Relaxed structures: Si/Si0.84375Ge0.15625 on Si0.3125Ge0.6875(001)

Each layer is strained to the substrate's lattice, and an alloy is one quasirandom cell.

Bulk Si0.84375Ge0.15625, strained in its (001) plane (5 Ge and 27 Si atoms), relaxed in r2SCAN+rVV10:
32
Lattice="7.8941 0 0 0 7.8941 0 0 0 10.7372" pbc="T T T"
Si 0.001 0.026 0.693
Ge 3.947 0.03 0.687
Si 0.024 3.922 0.671
Si 3.922 3.918 0.664
Si 1.953 0.011 2.039
Si 5.942 0.01 2.04
Si 1.977 3.935 2.017
Ge 5.917 3.934 2.017
Si 1.994 5.918 3.339
Si 1.97 1.976 3.371
Si 5.924 1.951 3.392
Si 5.9 5.941 3.359
Si 0.003 1.973 4.71
Si 3.944 1.969 4.703
Ge 0.004 5.922 4.707
Si 3.944 5.925 4.7
Si 3.944 0.004 6.04
Si 3.947 3.943 6.033
Si 0.003 0.028 6.061
Si 0 3.919 6.054
Si 1.977 0.011 7.377
Si 5.917 0.011 7.378
Si 1.973 3.937 7.37
Si 5.921 3.937 7.371
Si 1.974 1.975 8.72
Si 5.92 1.978 8.726
Si 1.969 5.921 8.673
Si 5.925 5.917 8.679
Si 3.943 1.995 10.041
Ge 3.943 5.897 10.037
Si 0.004 1.971 10.064
Ge 0.004 5.924 10.061

A superlattice of the two layers (8 Ge and 88 Si atoms), relaxed in r2SCAN:
96
Lattice="7.8941 0 0 0 7.8941 0 0 0 32.0569" pbc="T T T"
Si 0.006 0.021 0.69
Si 0 3.926 0.691
Si 3.947 3.949 0.657
Si 3.942 7.892 0.666
Si 1.979 0.002 2.009
Si 5.915 0.002 1.999
Si 1.981 3.945 2.002
Si 5.914 3.945 2.001
Si 1.978 1.975 3.334
Si 5.916 1.973 3.331
Si 1.975 5.919 3.33
Si 5.919 5.921 3.326
Si 0 1.974 4.656
Si 3.948 1.974 4.663
Si -0.001 5.92 4.655
Si 3.948 5.92 4.658
Si 0 0 5.984
Si 0 3.947 5.985
Si 3.948 3.948 5.988
Si 3.947 7.893 5.987
Si 1.973 0 7.314
Si 5.921 0 7.314
Si 1.973 3.947 7.314
Si 5.921 3.947 7.314
Si 1.974 1.973 8.643
Si 5.92 1.974 8.642
Si 1.974 5.921 8.643
Si 5.92 5.921 8.642
Si 3.948 1.974 9.972
Si 7.893 1.973 9.969
Si 3.948 5.921 9.972
Si 7.893 5.922 9.969
Si 3.949 0.001 11.301
Si 7.892 0 11.299
Si 0 3.947 11.295
Si 3.947 3.947 11.302
Si 1.969 3.949 12.626
Si 5.925 3.949 12.627
Si 1.972 7.893 12.623
Si 5.922 7.893 12.634
Si 1.966 1.972 13.948
Si 5.928 1.978 13.958
Si 1.968 5.922 13.954
Si 5.926 5.917 13.964
Si 0.005 1.971 15.298
Si 3.942 1.994 15.264
Si 0.005 5.923 15.296
Si 3.942 5.902 15.272
Si 0.001 0.002 16.639
Ge 3.946 0.008 16.628
Si 0.025 3.946 16.616
Si 3.922 3.94 16.606
Si 1.953 0.003 17.988
Si 5.942 0.003 17.989
Si 1.977 3.942 17.964
Ge 5.916 3.942 17.965
Si 1.971 1.976 19.314
Si 5.923 1.952 19.335
Si 1.995 5.917 19.294
Si 5.899 5.94 19.315
Si 3.944 1.969 20.649
Si 0.003 1.973 20.655
Ge 0.004 5.921 20.659
Si 3.944 5.925 20.653
Si 0.004 0.03 22.009
Si 3.944 0.006 21.988
Si 0 3.917 22.002
Si 3.947 3.942 21.981
Si 1.977 0.011 23.325
Si 5.917 0.011 23.326
Si 1.973 3.936 23.318
Si 5.921 3.937 23.319
Si 1.969 5.921 24.62
Si 5.925 5.917 24.626
Si 1.974 1.974 24.668
Si 5.921 1.978 24.673
Si 0.004 1.971 26.011
Si 3.943 1.994 25.989
Ge 0.004 5.924 26.009
Ge 3.943 5.897 25.985
Si 3.922 3.917 27.35
Si 0.001 0.026 27.378
Ge 3.947 0.03 27.373
Si 0.024 3.922 27.356
Si 1.952 0.012 28.724
Si 5.943 0.012 28.726
Si 1.976 3.934 28.702
Ge 5.917 3.933 28.703
Si 1.995 5.917 30.02
Si 5.9 5.94 30.042
Si 1.97 1.976 30.06
Si 5.925 1.952 30.082
Si 0.004 1.974 31.403
Si 3.943 1.968 31.392
Ge 0.005 5.919 31.39
Si 3.943 5.925 31.379
